Relaxed point defects in HfTi5C5 (C2/m)

Each is one defect in a periodic cell, named by the atoms that it adds and removes. Nearby atoms may have rearranged, and its site needn't be the most stable one. Unless it was free, the lattice is the bulk crystal's, which may come from another functional.

Ge in place of one Hf atom (C30GeHf5Ti30), relaxed in r2SCAN:
66
Lattice="-2.9369 6.596 -5.8984 -5.8739 0 -11.7967 -9.8128 0 -0.0032" pbc="T T T"
C -12.72 4.402 -15.672
Ti -14.7 4.393 -14.747
C -16.681 4.39 -13.825
Ti -11.87 4.399 -13.75
C -8.77 2.189 -12.813
C -13.687 4.388 -12.816
Ti -13.71 2.183 -12.701
Ti -8.795 4.393 -12.7
C -5.874 2.104 -11.797
Hf -10.78 2.194 -11.798
C -10.78 4.396 -11.798
Hf -5.874 4.367 -11.797
Ti -12.785 0 -10.897
Ti -7.851 2.183 -10.896
Ti -12.765 4.393 -10.896
C -7.848 0 -10.797
C -12.791 2.189 -10.784
C -7.874 4.388 -10.781
Ti -9.673 0 -9.853
C -4.901 0 -9.802
Ti -14.595 2.189 -9.843
C -9.783 2.194 -9.774
Ti -9.691 4.399 -9.847
C -4.88 4.39 -9.772
Ti -6.846 0 -8.858
Ti -11.764 2.203 -8.848
Ti -6.86 4.393 -8.85
C -8.84 0 -7.926
Ti -4.03 0 -7.852
C -13.744 2.206 -7.926
Ti -8.933 2.197 -7.851
C -8.84 4.402 -7.924
Ti -4.029 4.407 -7.855
C -5.835 0 -6.917
C -10.75 2.208 -6.918
C -5.833 4.407 -6.915
Ti -10.777 0 -6.802
Ti -5.858 2.203 -6.802
Ti -10.773 4.413 -6.802
Hf -7.843 0 -5.9
C -2.937 0 -5.898
C -7.843 2.2 -5.9
Hf -2.937 2.229 -5.898
Hf -7.843 4.402 -5.9
C -2.937 4.492 -5.898
Ti -4.91 0 -4.998
Ti -9.828 2.203 -4.998
Ti -4.914 4.413 -4.998
C -9.852 0 -4.883
C -4.937 2.208 -4.882
C -9.854 4.407 -4.885
Ti -11.657 0 -3.948
C -6.846 0 -3.873
Ti -6.754 2.197 -3.949
C -1.943 2.206 -3.874
Ti -11.658 4.407 -3.945
Ti -3.923 2.203 -2.951
Ti -8.84 0 -2.942
C -10.786 0 -1.998
C -5.903 2.194 -2.026
Ti -1.092 2.189 -1.957
Ti -6.014 0 -1.947
C -7.839 0 -1.003
Ti -2.901 0 -0.903
C -4.906 0 -0.002
Ge 0 0 0

Ge in place of one Ti atom (C30GeHf6Ti29), relaxed in r2SCAN:
66
Lattice="-2.9369 6.596 -5.8984 -5.8739 0 -11.7967 -9.8128 0 -0.0032" pbc="T T T"
Ti -17.533 4.424 -15.745
C -12.716 4.405 -15.676
Ti -14.702 4.382 -14.748
C -16.688 4.405 -13.82
Ti -11.871 4.424 -13.752
Ti -6.97 2.206 -13.75
C -8.775 2.193 -12.814
C -13.685 4.396 -12.813
Ti -13.699 2.208 -12.708
Ti -8.791 4.413 -12.703
C -10.782 0 -11.794
Hf -10.782 2.205 -11.809
C -5.881 2.189 -11.771
C -10.774 4.407 -11.824
Hf -5.872 4.391 -11.786
Ti -12.765 0 -10.9
Ti -7.863 2.183 -10.892
Ti -12.768 4.388 -10.89
C -7.903 0 -10.804
C -12.782 2.2 -10.785
C -7.879 4.403 -10.781
Ti -9.729 0 -9.867
C -14.632 0 -9.787
Ti -14.596 2.172 -9.846
C -9.779 2.191 -9.778
Ti -9.684 4.39 -9.845
C -4.883 4.403 -9.766
Ge -6.859 0 -8.848
Ti -11.765 2.214 -8.85
Ti -6.859 4.453 -8.848
C -8.898 0 -7.913
C -13.751 2.191 -7.922
Ti -8.934 2.172 -7.853
C -8.834 4.403 -7.931
Ti -4.033 4.39 -7.852
Ti -3.988 0 -7.83
C -5.814 0 -6.893
C -10.748 2.2 -6.915
C -5.838 4.403 -6.916
Ti -10.765 0 -6.8
Ti -5.854 2.183 -6.805
Ti -10.762 4.388 -6.81
C -12.748 0 -5.906
Hf -7.848 0 -5.885
C -7.837 2.189 -5.926
Hf -2.935 2.205 -5.888
Hf -7.845 4.391 -5.911
C -2.944 4.407 -5.873
Ti -4.924 0 -4.995
Ti -9.831 2.208 -4.991
Ti -4.926 4.413 -4.993
C -9.841 0 -4.877
C -4.942 2.193 -4.882
C -9.845 4.396 -4.886
Ti -11.65 0 -3.949
C -6.859 0 -3.877
Ti -6.747 2.206 -3.947
C -1.946 2.193 -3.868
Ti -8.828 0 -2.952
Ti -3.922 2.143 -2.95
C -10.797 0 -2.026
Ti -6.006 0 -1.954
C -5.898 2.193 -2.032
C -7.816 0 -1.027
Ti -2.919 0 -0.905
Hf -9.808 0 -0.018

Ge in place of one C atom (C29GeHf6Ti30), relaxed in r2SCAN:
66
Lattice="-2.9369 6.596 -5.8984 -5.8739 0 -11.7967 -9.8128 0 -0.0032" pbc="T T T"
C -12.723 4.398 -15.675
Ti -14.707 4.429 -14.753
C -16.671 4.38 -13.805
Ti -6.954 2.208 -13.739
Ti -11.882 4.393 -13.748
C -8.774 2.203 -12.815
C -13.682 4.399 -12.818
Ti -13.697 2.207 -12.71
Ti -8.791 4.404 -12.699
C -15.68 2.207 -11.813
Hf -10.764 2.214 -11.809
C -10.776 4.401 -11.801
Hf -5.871 4.392 -11.788
Ti -12.629 0.002 -10.998
Ti -7.848 2.194 -10.889
Ti -12.739 4.414 -10.905
C -7.889 0.002 -10.789
C -12.768 2.222 -10.795
C -7.88 4.392 -10.769
Ti -9.714 0.002 -9.867
Ti -14.579 2.383 -9.856
C -9.786 2.202 -9.776
C -14.674 4.435 -9.778
Ti -9.692 4.388 -9.85
Ge -4.86 0.002 -9.72
Ti -11.77 2.172 -8.855
Ti -7.046 0.002 -8.763
Ti -6.867 4.41 -8.842
C -8.89 0.002 -7.905
C -13.735 2.22 -7.907
C -8.836 4.391 -7.931
Ti -8.946 2.207 -7.85
Ti -4.018 4.392 -7.841
Ti -3.934 0.002 -7.618
C -5.838 0.002 -6.865
C -10.745 2.202 -6.919
C -5.837 4.397 -6.917
Ti -10.764 0.002 -6.794
Ti -5.854 2.196 -6.801
Ti -10.76 4.393 -6.812
Hf -7.843 0.002 -5.884
C -7.839 2.199 -5.903
Hf -2.934 2.208 -5.89
C -12.743 4.393 -5.915
Hf -7.827 4.386 -5.911
C -2.926 0.002 -5.837
Ti -9.802 2.186 -5.007
Ti -4.912 4.406 -4.991
C -9.838 0.002 -4.885
Ti -4.937 0.002 -4.947
C -4.943 2.209 -4.871
C -9.831 4.378 -4.897
Ti -11.652 0.002 -3.951
Ti -6.755 2.212 -3.951
Ti -11.642 4.218 -3.957
C -6.847 0.002 -3.876
C -11.737 2.165 -3.88
Ti -8.807 0.002 -2.98
Ti -3.93 2.19 -2.944
C -10.812 0.002 -2.056
Ti -5.986 0.002 -1.98
C -5.899 2.209 -2.032
C -7.797 0.002 -1.054
Ti -2.927 0.002 -0.918
Hf -9.862 0.002 -0.14
C -4.879 0.002 -0.038
